Relaxed structures: amorphous Y92Hf8 oxide

A learned potential made each cell by melting and quenching, and DFT then relaxed it at 0 K.

A cell of the glass, with its volume free (Hf3O60Y36), relaxed in r2SCAN+rVV10:
99
Lattice="11.2469 0 0 0 11.2469 0 0 0 11.2469" pbc="T T T"
Y 10.066 1.362 0.24
O 7.999 1.965 0.192
O 5.361 2.952 0.156
Hf 10.302 5.345 0.19
O 2.295 1.463 0.835
Y 7.818 7.326 0.782
Y 4.516 8.646 0.831
O 11.011 10.575 0.829
O 10.81 3.434 0.935
Y 4.64 4.905 1.003
O 0.475 6.503 0.98
O 5.492 0.145 1.1
O 2.527 4.289 1.349
O 3.356 6.869 1.3
O 8.247 9.591 1.436
O 8.812 5.289 1.55
Y 1.86 10.639 1.596
Y 6.59 2.128 1.938
O 6.118 7.503 2.192
Y 10.16 9.453 2.703
O 3.719 9.619 2.675
Y 2.432 2.637 2.762
O 5.852 4.178 2.828
Y 1.718 6.741 2.812
O 1.015 8.902 2.948
O 8.491 2.26 3.134
Y 9.865 3.943 3.066
O 8.812 7.515 3.129
O 4.585 1.98 3.258
Y 7.162 9.036 3.484
Hf 4.54 11.23 3.462
O 2.233 0.468 3.567
Y 6.942 5.891 3.613
O 6.562 11.175 3.606
O 10.163 0.015 3.813
O 0.527 2.987 3.856
O 0.134 5.653 4.037
O 3.141 4.07 4.306
O 8.608 4.918 4.691
O 2.724 7.246 4.695
Y 8.178 0.81 4.836
Hf 4.975 3.339 4.796
Y 2.298 9.455 4.927
Y 0.314 1.157 4.952
O 6.344 7.729 4.972
Y 9.806 6.823 5.075
O 8.821 9.243 5.167
O 4.283 10.654 5.31
O 5.718 5.107 5.438
Y 1.333 4.393 5.466
O 6.71 2.436 5.599
O 0.198 8.224 5.8
Y 4.494 6.98 5.959
O 1.241 10.961 6.226
O 9.743 0.805 6.505
O 4.163 2.506 6.506
Y 7.483 4.416 6.658
Y 10.522 9.95 6.702
O 0.75 2.701 6.781
Y 7.4 8.626 6.832
O 7.098 10.907 6.768
O 2.935 5.422 6.969
O 11.029 5.5 7.026
O 8.394 6.539 6.955
O 2.985 8.563 6.978
Y 5.083 0.543 7.053
Y 1.475 7.05 7.093
O 5.639 7.742 7.651
Y 1.519 1.07 8.124
O 8.447 2.993 8.143
Y 8.236 0.837 8.24
Y 3.939 3.962 8.216
O 9.293 8.908 8.22
Y 10.595 3.635 8.348
O 6.041 4.62 8.418
O 3.521 0.07 8.489
Y 9.819 6.751 8.587
O 0.594 10.443 8.801
Y 2.654 9.411 8.988
O 0.846 7.735 9.11
O 6.185 0.775 9.272
O 2.872 2.443 9.354
Y 5.447 6.734 9.484
O 0.002 2.019 9.682
O 9.159 4.912 9.744
O 0.541 4.923 9.902
O 9.066 11.116 10.039
Y 7.196 3.721 10.149
O 3.723 5.152 10.087
O 3.694 7.853 10.057
Y 10.495 9.439 10.161
Y 4.194 1 10.602
Y 2.08 6.483 10.678
O 9.631 7.371 10.733
O 6.392 8.582 10.717
Y 1.605 3.23 10.926
O 6.495 5.659 11.113
O 3.118 10.216 11.119
Y 7.136 10.662 11.069
